Relaxed structures: P6/mmm NdGa2(10-11) on P63/mmc Mg(10-10)

4 cells of NdGa2(10-11) on 6 of Mg(10-10), with [2-1-1-3] along [1-210]; the film is strained by +4.2% and −0.9% in the plane and −0.9% along its normal. The learned potential PET-MAD placed the film on the substrate, for up to three pairs of terminations. DFT then relaxed up to 6 Å on each side of the interface, with the rest of the substrate held and the rest of the film rigid, and the same atoms of each slab alone.

The interface (40 Ga, 60 Mg and 20 Nd atoms), relaxed in r2SCAN+rVV10:
120
Lattice="6.2835 0 0 0 15.7095 0 0 0 40.32" pbc="T T F"
Mg 3.138 3.925 7.313
Mg 6.28 3.925 7.313
Mg 3.138 9.161 7.313
Mg 6.28 9.161 7.313
Mg 3.138 14.398 7.313
Mg 6.28 14.398 7.313
Mg 1.567 1.307 8.077
Mg 4.709 1.307 8.077
Mg 1.567 6.543 8.077
Mg 4.709 6.543 8.077
Mg 1.567 11.78 8.077
Mg 4.709 11.78 8.077
Mg 1.568 3.927 10.004
Mg 4.71 3.927 10.004
Mg 1.568 9.163 10.004
Mg 4.71 9.163 10.004
Mg 1.568 14.399 10.004
Mg 4.71 14.399 10.004
Mg 3.14 1.31 10.856
Mg 6.282 1.31 10.856
Mg 3.14 6.546 10.856
Mg 6.282 6.546 10.856
Mg 3.14 11.783 10.856
Mg 6.282 11.783 10.856
Mg 0 3.927 12.71
Mg 3.142 3.927 12.71
Mg 0 9.164 12.71
Mg 3.142 9.164 12.71
Mg 0 14.4 12.71
Mg 3.142 14.4 12.71
Mg 1.571 1.309 13.617
Mg 4.713 1.309 13.617
Mg 1.571 6.546 13.617
Mg 4.713 6.546 13.617
Mg 1.571 11.782 13.617
Mg 4.713 11.782 13.617
Mg 1.52 14.413 15.417
Mg 1.646 9.158 15.523
Mg 4.78 9.171 15.505
Mg 4.629 14.385 15.456
Mg 1.575 3.933 15.571
Mg 4.698 3.925 15.606
Mg 6.182 1.336 16.338
Mg 0.058 11.776 16.284
Mg 3.034 1.286 16.384
Mg 3.223 6.541 16.376
Mg 0.078 6.552 16.363
Mg 3.114 11.79 16.362
Mg 6.189 14.393 17.995
Mg 0.153 9.281 18.324
Mg 3.363 9.214 18.378
Mg 2.968 14.326 18.422
Mg 3.112 3.993 18.511
Mg 6.274 3.84 18.562
Mg 4.825 11.944 18.833
Mg 1.282 1.044 19.046
Mg 4.399 1.239 19.041
Mg 4.998 6.649 19.014
Mg 1.689 6.711 18.979
Mg 1.64 11.722 19.281
Ga 2.011 9.177 20.834
Ga 0.544 5.237 21.003
Ga 3.662 13.08 21.011
Ga 5.662 1.29 21.338
Nd 0.384 14.221 21.383
Nd 5.014 10.263 21.516
Nd 2.065 2.654 21.603
Ga 3.528 15.519 21.608
Ga 5.054 3.66 21.735
Nd 3.43 6.424 21.691
Ga 0.309 7.567 21.758
Ga 2.001 11.442 22
Ga 2.114 0.215 23.721
Ga 0.387 12.027 23.746
Ga 3.683 4.137 23.824
Ga 5.178 8.07 23.77
Nd 0.48 5.307 24.202
Nd 2.004 9.189 24.171
Nd 3.583 13.146 24.172
Nd 5.174 1.375 24.273
Ga 0.485 14.291 24.643
Ga 2.045 2.484 24.679
Ga 3.615 6.42 24.705
Ga 5.16 10.34 24.668
Ga 0.523 3.015 26.517
Ga 2.094 6.943 26.517
Ga 3.665 10.87 26.517
Ga 5.236 14.798 26.517
Nd 2.101 0.215 26.98
Nd 3.672 4.142 26.98
Nd 5.243 8.069 26.98
Nd 0.53 11.997 26.98
Ga 5.25 1.343 27.445
Ga 0.538 5.27 27.445
Ga 2.109 9.198 27.445
Ga 3.68 13.125 27.445
Ga 3.766 1.873 29.376
Ga 5.337 5.8 29.376
Ga 0.624 9.728 29.376
Ga 2.195 13.655 29.376
Nd 0.634 2.983 29.738
Nd 2.205 6.91 29.738
Nd 3.776 10.838 29.738
Nd 5.347 14.765 29.738
Ga 2.227 0.196 30.372
Ga 3.798 4.123 30.372
Ga 5.369 8.05 30.372
Ga 0.656 11.978 30.372
Ga 0.541 0.755 32.209
Ga 2.112 4.682 32.209
Ga 3.683 8.61 32.209
Ga 5.254 12.537 32.209
Nd 3.728 1.911 32.646
Nd 5.298 5.839 32.646
Nd 0.586 9.766 32.646
Nd 2.157 13.694 32.646
Ga 0.315 3.102 32.905
Ga 1.886 7.029 32.905
Ga 3.457 10.957 32.905
Ga 5.027 14.884 32.905

The strained slab of P6/mmm NdGa2(10-11) alone (40 Ga and 20 Nd atoms), relaxed in r2SCAN+rVV10:
60
Lattice="6.2835 0 0 0 15.7095 0 0 0 25.6" pbc="T T F"
Ga 5.451 1.3 6.96
Ga 0.739 5.227 6.96
Ga 2.309 9.155 6.96
Ga 3.88 13.082 6.96
Nd 2.018 2.493 7.291
Nd 3.589 6.42 7.291
Nd 5.16 10.348 7.291
Nd 0.446 14.275 7.291
Ga 5.228 3.645 7.688
Ga 0.515 7.573 7.687
Ga 2.085 11.5 7.687
Ga 3.658 15.427 7.688
Ga 2.013 0.266 9.512
Ga 3.584 4.193 9.513
Ga 5.155 8.12 9.513
Ga 0.444 12.047 9.514
Nd 5.164 1.391 10.089
Nd 0.451 5.318 10.089
Nd 2.022 9.245 10.09
Nd 3.593 13.173 10.089
Ga 2.101 2.498 10.512
Ga 3.672 6.426 10.512
Ga 5.242 10.354 10.511
Ga 0.531 14.28 10.512
Ga 0.56 3.033 12.342
Ga 2.131 6.96 12.342
Ga 3.702 10.887 12.342
Ga 5.273 14.815 12.342
Nd 2.138 0.232 12.805
Nd 3.709 4.159 12.805
Nd 5.279 8.086 12.805
Nd 0.567 12.014 12.805
Ga 5.287 1.36 13.27
Ga 0.575 5.287 13.27
Ga 2.146 9.215 13.27
Ga 3.716 13.142 13.27
Ga 3.803 1.89 15.201
Ga 5.373 5.817 15.201
Ga 0.661 9.745 15.201
Ga 2.232 13.672 15.201
Nd 0.671 3 15.562
Nd 2.242 6.928 15.562
Nd 3.813 10.855 15.562
Nd 5.384 14.782 15.562
Ga 2.264 0.212 16.197
Ga 3.835 4.14 16.197
Ga 5.405 8.067 16.197
Ga 0.693 11.995 16.197
Ga 0.578 0.772 18.034
Ga 2.149 4.699 18.034
Ga 3.72 8.627 18.034
Ga 5.291 12.554 18.034
Nd 3.764 1.928 18.471
Nd 5.335 5.856 18.471
Nd 0.623 9.783 18.471
Nd 2.193 13.711 18.471
Ga 0.352 3.119 18.73
Ga 1.923 7.046 18.73
Ga 3.493 10.974 18.73
Ga 5.064 14.901 18.73
